Relaxed structures from a DFT study of SF4 adsorbed on bare TiN(100)

They can include metastable forms and reference structures, such as a clean host or a free molecule. Learned potentials proposed many of the starting structures, and made any amorphous part.

A slab (F4N52STi52), relaxed in r2SCAN+rVV10 with the first 52 atoms held:
109
Lattice="10.77 0 0 0 10.77 0 0 0 27" pbc="T T F"
N 0 0 5
Ti 2.071 0.414 5
N 4.142 0.828 5
Ti 6.213 1.243 5
N 8.285 1.657 5
Ti 10.356 2.071 5
N 1.657 2.485 5
Ti 3.728 2.9 5
N 5.799 3.314 5
Ti 7.87 3.728 5
N 9.941 4.142 5
Ti 1.243 4.557 5
N 3.314 4.971 5
Ti 5.385 5.385 5
N 7.456 5.799 5
Ti 9.527 6.213 5
N 0.828 6.628 5
Ti 2.9 7.042 5
N 4.971 7.456 5
Ti 7.042 7.87 5
N 9.113 8.285 5
Ti 0.414 8.699 5
N 2.485 9.113 5
Ti 4.557 9.527 5
N 6.628 9.941 5
Ti 8.699 10.356 5
Ti 0 0 7.112
N 2.071 0.414 7.112
Ti 4.142 0.828 7.112
N 6.213 1.243 7.112
Ti 8.285 1.657 7.112
N 10.356 2.071 7.112
Ti 1.657 2.485 7.112
N 3.728 2.9 7.112
Ti 5.799 3.314 7.112
N 7.87 3.728 7.112
Ti 9.941 4.142 7.112
N 1.243 4.557 7.112
Ti 3.314 4.971 7.112
N 5.385 5.385 7.112
Ti 7.456 5.799 7.112
N 9.527 6.213 7.112
Ti 0.828 6.628 7.112
N 2.9 7.042 7.112
Ti 4.971 7.456 7.112
N 7.042 7.87 7.112
Ti 9.113 8.285 7.112
N 0.414 8.699 7.112
Ti 2.485 9.113 7.112
N 4.557 9.527 7.112
Ti 6.628 9.941 7.112
N 8.699 10.356 7.112
Ti 2.07 0.43 9.226
N 4.146 0.82 9.241
Ti 6.214 1.26 9.214
N 8.287 1.659 9.234
Ti 10.365 2.08 9.222
Ti 3.75 2.913 9.221
Ti 7.837 3.722 9.212
N 9.936 4.146 9.244
Ti 1.252 4.58 9.225
Ti 5.362 5.383 9.227
N 7.453 5.797 9.241
Ti 9.552 6.221 9.217
Ti 2.902 7.026 9.236
Ti 7.011 7.858 9.216
N 9.107 8.283 9.237
Ti 0.425 8.677 9.211
N 2.488 9.113 9.239
Ti 4.564 9.488 9.214
N 6.627 9.941 9.238
Ti 8.701 10.355 9.228
N 0.003 10.768 9.241
N 1.663 2.494 9.265
N 5.801 3.316 9.256
N 3.309 4.964 9.271
N 0.832 6.632 9.264
N 4.964 7.444 9.27
Ti 0 0.013 11.232
Ti 4.156 0.835 11.223
Ti 8.284 1.652 11.225
N 3.797 2.853 11.247
Ti 9.928 4.156 11.226
Ti 7.436 5.801 11.222
Ti 9.119 8.288 11.222
Ti 2.49 9.12 11.227
Ti 6.629 9.919 11.224
N 6.224 1.224 11.331
N 7.88 3.729 11.329
N 1.185 4.6 11.273
Ti 3.303 4.939 11.35
N 5.375 5.377 11.334
N 9.506 6.218 11.33
N 2.893 7.039 11.331
N 7.046 7.87 11.336
N 0.408 8.717 11.327
N 4.556 9.529 11.332
N 2.075 0.419 11.381
N 10.355 2.073 11.366
Ti 1.652 2.468 11.35
N 8.698 10.355 11.371
Ti 5.811 3.302 11.558
Ti 0.811 6.665 11.557
Ti 4.961 7.449 11.567
F 5.85 3.292 13.343
S 2.098 3.845 13.335
F 0.755 6.729 13.344
F 4.985 7.479 13.354
F 3.063 3.007 14.389

A slab (F4N52STi52), relaxed in r2SCAN+rVV10 with the first 52 atoms held:
109
Lattice="10.77 0 0 0 10.77 0 0 0 27" pbc="T T F"
N 0 0 5
Ti 2.071 0.414 5
N 4.142 0.828 5
Ti 6.213 1.243 5
N 8.285 1.657 5
Ti 10.356 2.071 5
N 1.657 2.485 5
Ti 3.728 2.9 5
N 5.799 3.314 5
Ti 7.87 3.728 5
N 9.941 4.142 5
Ti 1.243 4.557 5
N 3.314 4.971 5
Ti 5.385 5.385 5
N 7.456 5.799 5
Ti 9.527 6.213 5
N 0.828 6.628 5
Ti 2.9 7.042 5
N 4.971 7.456 5
Ti 7.042 7.87 5
N 9.113 8.285 5
Ti 0.414 8.699 5
N 2.485 9.113 5
Ti 4.557 9.527 5
N 6.628 9.941 5
Ti 8.699 10.356 5
Ti 0 0 7.112
N 2.071 0.414 7.112
Ti 4.142 0.828 7.112
N 6.213 1.243 7.112
Ti 8.285 1.657 7.112
N 10.356 2.071 7.112
Ti 1.657 2.485 7.112
N 3.728 2.9 7.112
Ti 5.799 3.314 7.112
N 7.87 3.728 7.112
Ti 9.941 4.142 7.112
N 1.243 4.557 7.112
Ti 3.314 4.971 7.112
N 5.385 5.385 7.112
Ti 7.456 5.799 7.112
N 9.527 6.213 7.112
Ti 0.828 6.628 7.112
N 2.9 7.042 7.112
Ti 4.971 7.456 7.112
N 7.042 7.87 7.112
Ti 9.113 8.285 7.112
N 0.414 8.699 7.112
Ti 2.485 9.113 7.112
N 4.557 9.527 7.112
Ti 6.628 9.941 7.112
N 8.699 10.356 7.112
Ti 2.052 0.409 9.219
N 4.14 0.826 9.241
Ti 6.222 1.217 9.219
N 8.287 1.653 9.24
Ti 10.361 2.04 9.22
N 1.656 2.483 9.239
Ti 3.73 2.9 9.226
N 5.803 3.308 9.24
Ti 7.872 3.728 9.221
N 9.941 4.139 9.241
Ti 1.242 4.552 9.223
N 3.314 4.972 9.237
Ti 5.385 5.39 9.223
N 7.456 5.807 9.245
Ti 9.523 6.235 9.231
N 0.824 6.634 9.245
Ti 2.893 7.042 9.223
N 4.973 7.459 9.238
Ti 7.055 7.901 9.232
N 9.112 8.285 9.213
Ti 0.388 8.721 9.231
N 2.486 9.113 9.241
Ti 4.58 9.532 9.217
Ti 8.701 10.341 9.237
N 6.632 9.943 9.274
N 10.767 10.769 9.274
Ti 4.153 0.828 11.227
Ti 8.287 1.653 11.23
Ti 1.654 2.484 11.231
Ti 5.8 3.321 11.227
Ti 9.937 4.151 11.227
Ti 3.314 4.973 11.231
Ti 7.458 5.791 11.236
Ti 0.83 6.619 11.236
Ti 4.974 7.46 11.229
Ti 2.473 9.109 11.226
N 2.079 0.417 11.348
N 10.356 2.08 11.349
N 7.028 7.856 11.326
Ti 9.111 8.295 11.286
N 0.434 8.69 11.327
N 4.55 9.527 11.347
N 8.695 10.374 11.306
N 6.209 1.252 11.352
N 3.73 2.901 11.375
N 7.87 3.729 11.375
N 1.243 4.555 11.377
N 5.384 5.385 11.378
N 9.529 6.205 11.367
N 2.898 7.041 11.374
Ti 0.013 0.005 11.511
Ti 6.615 9.943 11.511
F 6.719 9.87 13.346
F 10.714 10.67 13.345
S 9.069 8.499 13.825
F 8.11 7.259 14.228
F 10.441 7.74 14.227

A slab (F4N52STi52), relaxed in r2SCAN+rVV10 with the first 52 atoms held:
109
Lattice="10.77 0 0 0 10.77 0 0 0 27" pbc="T T F"
N 0 0 5
Ti 2.071 0.414 5
N 4.142 0.828 5
Ti 6.213 1.243 5
N 8.285 1.657 5
Ti 10.356 2.071 5
N 1.657 2.485 5
Ti 3.728 2.9 5
N 5.799 3.314 5
Ti 7.87 3.728 5
N 9.941 4.142 5
Ti 1.243 4.557 5
N 3.314 4.971 5
Ti 5.385 5.385 5
N 7.456 5.799 5
Ti 9.527 6.213 5
N 0.828 6.628 5
Ti 2.9 7.042 5
N 4.971 7.456 5
Ti 7.042 7.87 5
N 9.113 8.285 5
Ti 0.414 8.699 5
N 2.485 9.113 5
Ti 4.557 9.527 5
N 6.628 9.941 5
Ti 8.699 10.356 5
Ti 0 0 7.112
N 2.071 0.414 7.112
Ti 4.142 0.828 7.112
N 6.213 1.243 7.112
Ti 8.285 1.657 7.112
N 10.356 2.071 7.112
Ti 1.657 2.485 7.112
N 3.728 2.9 7.112
Ti 5.799 3.314 7.112
N 7.87 3.728 7.112
Ti 9.941 4.142 7.112
N 1.243 4.557 7.112
Ti 3.314 4.971 7.112
N 5.385 5.385 7.112
Ti 7.456 5.799 7.112
N 9.527 6.213 7.112
Ti 0.828 6.628 7.112
N 2.9 7.042 7.112
Ti 4.971 7.456 7.112
N 7.042 7.87 7.112
Ti 9.113 8.285 7.112
N 0.414 8.699 7.112
Ti 2.485 9.113 7.112
N 4.557 9.527 7.112
Ti 6.628 9.941 7.112
N 8.699 10.356 7.112
N 10.768 0.003 9.241
Ti 2.071 0.412 9.226
N 4.143 0.829 9.237
Ti 6.213 1.25 9.223
N 8.284 1.657 9.241
Ti 10.351 2.091 9.219
N 1.655 2.486 9.239
Ti 3.724 2.9 9.223
N 5.805 3.318 9.245
Ti 7.893 3.755 9.231
Ti 1.211 4.551 9.22
N 3.311 4.972 9.241
Ti 5.406 5.39 9.231
N 7.457 5.8 9.213
Ti 9.512 6.21 9.237
N 0.825 6.626 9.24
Ti 2.9 7.04 9.221
N 4.979 7.456 9.245
Ti 7.073 7.857 9.233
Ti 0.388 8.69 9.219
N 2.48 9.11 9.24
Ti 4.562 9.527 9.222
N 6.631 9.939 9.238
Ti 8.704 10.332 9.217
N 9.94 4.145 9.274
N 9.115 8.28 9.274
Ti 4.145 0.828 11.23
Ti 8.281 1.67 11.226
Ti 1.656 2.488 11.231
Ti 5.79 3.312 11.237
Ti 3.323 4.976 11.227
Ti 0.825 6.626 11.23
Ti 4.962 7.455 11.237
Ti 2.493 9.113 11.227
Ti 6.632 9.938 11.228
Ti 0 10.759 11.227
N 10.359 2.063 11.348
N 7.862 3.708 11.328
N 1.252 4.556 11.349
Ti 7.467 5.801 11.287
N 9.545 6.217 11.307
N 7.027 7.885 11.325
N 8.698 10.363 11.347
N 2.072 0.413 11.375
N 6.213 1.244 11.374
N 3.726 2.9 11.378
N 5.377 5.384 11.366
N 2.901 7.042 11.376
N 0.423 8.703 11.351
N 4.557 9.529 11.378
Ti 9.947 4.129 11.513
Ti 9.114 8.297 11.512
F 9.845 4.194 13.346
F 9.042 8.197 13.346
S 7.651 5.843 13.82
F 6.881 4.476 14.221
F 6.416 6.811 14.218

A slab (F4N52STi52), relaxed in r2SCAN+rVV10 with the first 52 atoms held:
109
Lattice="10.77 0 0 0 10.77 0 0 0 27" pbc="T T F"
N 0 0 5
Ti 2.071 0.414 5
N 4.142 0.828 5
Ti 6.213 1.243 5
N 8.285 1.657 5
Ti 10.356 2.071 5
N 1.657 2.485 5
Ti 3.728 2.9 5
N 5.799 3.314 5
Ti 7.87 3.728 5
N 9.941 4.142 5
Ti 1.243 4.557 5
N 3.314 4.971 5
Ti 5.385 5.385 5
N 7.456 5.799 5
Ti 9.527 6.213 5
N 0.828 6.628 5
Ti 2.9 7.042 5
N 4.971 7.456 5
Ti 7.042 7.87 5
N 9.113 8.285 5
Ti 0.414 8.699 5
N 2.485 9.113 5
Ti 4.557 9.527 5
N 6.628 9.941 5
Ti 8.699 10.356 5
Ti 0 0 7.112
N 2.071 0.414 7.112
Ti 4.142 0.828 7.112
N 6.213 1.243 7.112
Ti 8.285 1.657 7.112
N 10.356 2.071 7.112
Ti 1.657 2.485 7.112
N 3.728 2.9 7.112
Ti 5.799 3.314 7.112
N 7.87 3.728 7.112
Ti 9.941 4.142 7.112
N 1.243 4.557 7.112
Ti 3.314 4.971 7.112
N 5.385 5.385 7.112
Ti 7.456 5.799 7.112
N 9.527 6.213 7.112
Ti 0.828 6.628 7.112
N 2.9 7.042 7.112
Ti 4.971 7.456 7.112
N 7.042 7.87 7.112
Ti 9.113 8.285 7.112
N 0.414 8.699 7.112
Ti 2.485 9.113 7.112
N 4.557 9.527 7.112
Ti 6.628 9.941 7.112
N 8.699 10.356 7.112
Ti 2.088 0.39 9.218
Ti 6.21 1.208 9.226
Ti 10.358 2.059 9.211
N 1.665 2.483 9.24
Ti 3.747 2.866 9.207
N 5.807 3.301 9.244
Ti 7.878 3.703 9.228
N 9.946 4.143 9.233
Ti 1.251 4.569 9.221
N 3.318 4.973 9.24
Ti 5.386 5.38 9.225
N 7.455 5.798 9.237
Ti 9.524 6.216 9.218
N 0.827 6.637 9.234
Ti 2.891 7.082 9.214
N 4.966 7.463 9.241
Ti 7.027 7.898 9.212
N 9.112 8.288 9.242
Ti 0.433 8.72 9.223
Ti 4.545 9.555 9.227
Ti 8.675 10.361 9.228
N 10.769 0.003 9.268
N 4.144 0.828 9.271
N 8.287 1.65 9.266
N 2.487 9.117 9.27
N 6.619 9.937 9.266
N 10.407 2.142 11.242
Ti 1.665 2.508 11.219
Ti 5.808 3.316 11.234
Ti 9.95 4.156 11.225
Ti 3.32 4.971 11.221
Ti 7.457 5.78 11.224
Ti 0.833 6.633 11.225
Ti 4.97 7.441 11.225
Ti 9.093 8.258 11.224
Ti 0.005 0.012 11.345
N 2.051 0.421 11.335
N 6.229 1.243 11.326
Ti 8.31 1.647 11.348
N 3.732 2.919 11.321
N 2.902 7.027 11.328
N 7.039 7.843 11.323
N 0.4 8.701 11.336
N 4.551 9.521 11.307
N 8.662 10.298 11.279
N 7.88 3.719 11.386
N 1.253 4.566 11.367
N 5.386 5.381 11.374
N 9.527 6.214 11.374
Ti 4.136 0.835 11.545
Ti 2.476 9.117 11.556
Ti 6.598 9.927 11.554
S 9.399 0.584 13.347
F 4.125 0.924 13.324
F 2.473 9.04 13.339
F 6.604 9.832 13.333
F 10.214 1.725 14.247

A slab (F4N52STi52), relaxed in rev-vdW-DF2 with the first 52 atoms held:
109
Lattice="10.7851 0 0 0 10.7851 0 0 0 27.0378" pbc="T T F"
N 0 0 5.007
Ti 2.074 0.415 5.007
N 4.148 0.829 5.007
Ti 6.222 1.245 5.007
N 8.297 1.659 5.007
Ti 10.37 2.074 5.007
N 1.659 2.489 5.007
Ti 3.733 2.904 5.007
N 5.807 3.319 5.007
Ti 7.881 3.733 5.007
N 9.955 4.148 5.007
Ti 1.245 4.563 5.007
N 3.319 4.978 5.007
Ti 5.393 5.393 5.007
N 7.466 5.807 5.007
Ti 9.54 6.222 5.007
N 0.829 6.637 5.007
Ti 2.904 7.052 5.007
N 4.978 7.466 5.007
Ti 7.052 7.881 5.007
N 9.126 8.297 5.007
Ti 0.415 8.711 5.007
N 2.489 9.126 5.007
Ti 4.563 9.54 5.007
N 6.637 9.955 5.007
Ti 8.711 10.37 5.007
Ti 0 0 7.122
N 2.074 0.415 7.122
Ti 4.148 0.829 7.122
N 6.222 1.245 7.122
Ti 8.297 1.659 7.122
N 10.37 2.074 7.122
Ti 1.659 2.489 7.122
N 3.733 2.904 7.122
Ti 5.807 3.319 7.122
N 7.881 3.733 7.122
Ti 9.955 4.148 7.122
N 1.245 4.563 7.122
Ti 3.319 4.978 7.122
N 5.393 5.393 7.122
Ti 7.466 5.807 7.122
N 9.54 6.222 7.122
Ti 0.829 6.637 7.122
N 2.904 7.052 7.122
Ti 4.978 7.466 7.122
N 7.052 7.881 7.122
Ti 9.126 8.297 7.122
N 0.415 8.711 7.122
Ti 2.489 9.126 7.122
N 4.563 9.54 7.122
Ti 6.637 9.955 7.122
N 8.711 10.37 7.122
Ti 2.073 0.431 9.233
Ti 6.222 1.263 9.222
N 8.299 1.661 9.248
Ti 10.38 2.082 9.231
Ti 3.755 2.917 9.233
Ti 7.849 3.727 9.221
Ti 1.254 4.585 9.237
Ti 5.371 5.39 9.236
Ti 9.567 6.23 9.226
Ti 2.906 7.036 9.245
Ti 7.02 7.869 9.225
N 9.119 8.295 9.25
Ti 0.425 8.688 9.22
Ti 4.571 9.502 9.223
Ti 8.713 10.37 9.235
N 4.152 0.822 9.253
N 1.666 2.497 9.274
N 5.809 3.321 9.271
N 9.951 4.152 9.257
N 3.314 4.971 9.283
N 7.464 5.805 9.254
N 0.833 6.641 9.279
N 4.971 7.455 9.284
N 2.492 9.125 9.252
N 6.636 9.954 9.251
N 0.002 10.782 9.253
Ti 10.784 0.01 11.243
Ti 4.161 0.835 11.236
Ti 8.298 1.654 11.238
Ti 9.941 4.16 11.24
Ti 7.449 5.808 11.235
Ti 9.128 8.301 11.234
Ti 2.494 9.134 11.239
Ti 6.639 9.937 11.237
N 6.232 1.226 11.345
N 3.801 2.858 11.269
N 7.891 3.734 11.344
N 1.189 4.606 11.291
N 5.383 5.384 11.348
N 9.519 6.227 11.345
N 2.897 7.049 11.345
N 0.408 8.73 11.341
N 4.562 9.542 11.347
N 2.077 0.419 11.394
N 10.369 2.075 11.379
Ti 1.653 2.466 11.355
Ti 3.309 4.947 11.358
N 7.056 7.881 11.35
N 8.71 10.369 11.385
Ti 5.82 3.306 11.572
Ti 0.81 6.68 11.569
Ti 4.97 7.461 11.58
S 2.068 3.865 13.337
F 5.867 3.297 13.368
F 0.752 6.754 13.368
F 4.992 7.489 13.379
F 3.012 3.028 14.445

A slab (F4N52STi52), relaxed in vdW-DF2 with the first 52 atoms held:
109
Lattice="11.0371 0 0 0 11.0371 0 0 0 27.6696" pbc="T T F"
N 0 0 5.124
Ti 2.122 0.424 5.124
N 4.245 0.849 5.124
Ti 6.367 1.274 5.124
N 8.491 1.698 5.124
Ti 10.613 2.122 5.124
N 1.698 2.547 5.124
Ti 3.821 2.972 5.124
N 5.943 3.396 5.124
Ti 8.065 3.821 5.124
N 10.188 4.245 5.124
Ti 1.274 4.67 5.124
N 3.396 5.094 5.124
Ti 5.519 5.519 5.124
N 7.641 5.943 5.124
Ti 9.763 6.367 5.124
N 0.849 6.792 5.124
Ti 2.972 7.217 5.124
N 5.094 7.641 5.124
Ti 7.217 8.065 5.124
N 9.339 8.491 5.124
Ti 0.424 8.915 5.124
N 2.547 9.339 5.124
Ti 4.67 9.763 5.124
N 6.792 10.188 5.124
Ti 8.915 10.613 5.124
Ti 0 0 7.288
N 2.122 0.424 7.288
Ti 4.245 0.849 7.288
N 6.367 1.274 7.288
Ti 8.491 1.698 7.288
N 10.613 2.122 7.288
Ti 1.698 2.547 7.288
N 3.821 2.972 7.288
Ti 5.943 3.396 7.288
N 8.065 3.821 7.288
Ti 10.188 4.245 7.288
N 1.274 4.67 7.288
Ti 3.396 5.094 7.288
N 5.519 5.519 7.288
Ti 7.641 5.943 7.288
N 9.763 6.367 7.288
Ti 0.849 6.792 7.288
N 2.972 7.217 7.288
Ti 5.094 7.641 7.288
N 7.217 8.065 7.288
Ti 9.339 8.491 7.288
N 0.424 8.915 7.288
Ti 2.547 9.339 7.288
N 4.67 9.763 7.288
Ti 6.792 10.188 7.288
N 8.915 10.613 7.288
Ti 6.364 1.299 9.443
Ti 10.626 2.136 9.449
Ti 8.017 3.813 9.441
Ti 9.8 6.379 9.445
Ti 7.172 8.049 9.445
Ti 0.441 8.881 9.44
Ti 4.68 9.712 9.445
Ti 2.121 0.451 9.454
N 4.248 0.841 9.48
N 8.493 1.7 9.474
N 1.704 2.556 9.503
Ti 3.85 2.992 9.464
N 5.946 3.4 9.473
N 10.181 4.25 9.481
Ti 1.288 4.697 9.47
N 3.39 5.086 9.508
Ti 5.488 5.519 9.467
N 7.636 5.941 9.48
N 0.854 6.797 9.485
Ti 2.976 7.194 9.48
N 5.085 7.628 9.491
N 9.333 8.488 9.476
N 2.552 9.34 9.48
N 6.791 10.186 9.477
Ti 8.916 10.611 9.451
N 0.003 11.035 9.481
Ti 11.033 0.008 11.512
Ti 4.266 0.866 11.503
Ti 8.489 1.692 11.504
N 3.908 2.924 11.519
Ti 10.173 4.27 11.502
Ti 7.612 5.947 11.5
Ti 9.348 8.492 11.5
Ti 2.554 9.351 11.507
Ti 6.793 10.159 11.503
N 6.38 1.26 11.604
N 10.614 2.122 11.636
N 8.07 3.822 11.599
N 1.206 4.724 11.55
Ti 3.39 5.052 11.637
N 5.51 5.51 11.616
N 9.744 6.375 11.602
N 2.966 7.214 11.61
N 7.215 8.065 11.608
N 0.417 8.927 11.601
N 4.669 9.759 11.606
N 8.913 10.61 11.637
N 2.125 0.433 11.652
Ti 1.673 2.513 11.651
Ti 5.966 3.382 11.902
Ti 0.83 6.836 11.889
Ti 5.078 7.637 11.908
F 6.016 3.376 13.718
S 2.172 3.856 13.721
F 0.784 6.878 13.711
F 5.105 7.664 13.729
F 3.188 2.895 14.713
